Relaxed surfaces of NaBC7 (P2/m)

Miller indices refer to the conventional cell with roughly a = 4.4 Å, b = 7.6 Å, c = 17.1 Å, beta = 94.9°. A slab's termination, or an adsorbate's site, needn't be the most stable one. Unless it was free, the lattice is the bulk crystal's, which may come from another functional.

A (001) slab (6 B, 42 C and 6 Na atoms), relaxed in r2SCAN:
54
Lattice="4.373 0 0 0 7.569 0 0 0 28.45" pbc="T T F"
C 1.404 0 7.438
B 4.271 0 7.426
C 2.083 1.282 7.435
C 3.513 1.317 7.444
C 1.329 2.531 7.428
C 4.243 2.545 7.427
C 2.057 3.785 7.423
C 3.52 3.785 7.42
C 1.329 5.038 7.428
C 4.243 5.025 7.427
C 2.083 6.287 7.435
C 3.513 6.252 7.444
Na 2.75 0 9.697
Na 0.578 3.785 9.726
B 1.231 0 11.968
C 4.098 0 11.968
C 1.992 1.304 11.968
C 3.421 1.262 11.967
C 1.235 2.521 11.967
C 4.178 2.48 11.967
C 1.912 3.785 11.966
B 3.418 3.785 11.967
C 1.235 5.048 11.967
C 4.178 5.089 11.967
C 1.992 6.265 11.968
C 3.421 6.307 11.967
Na 2.762 0 14.225
Na 0.575 3.785 14.225
C 1.425 0 16.482
B 4.292 0 16.482
C 2.102 1.262 16.483
C 3.532 1.304 16.482
C 1.345 2.48 16.483
C 4.288 2.521 16.483
B 2.105 3.785 16.483
C 3.611 3.785 16.484
C 4.288 5.048 16.483
C 1.345 5.089 16.483
C 2.102 6.307 16.483
C 3.532 6.265 16.482
Na 0.572 3.785 18.724
Na 2.773 0 18.753
B 1.252 0 21.024
C 4.12 0 21.012
C 2.01 1.317 21.006
C 3.44 1.282 21.015
C 1.28 2.545 21.023
C 4.194 2.531 21.022
C 2.003 3.785 21.03
C 3.466 3.785 21.027
C 1.28 5.025 21.023
C 4.194 5.038 21.022
C 2.01 6.252 21.006
C 3.44 6.287 21.015
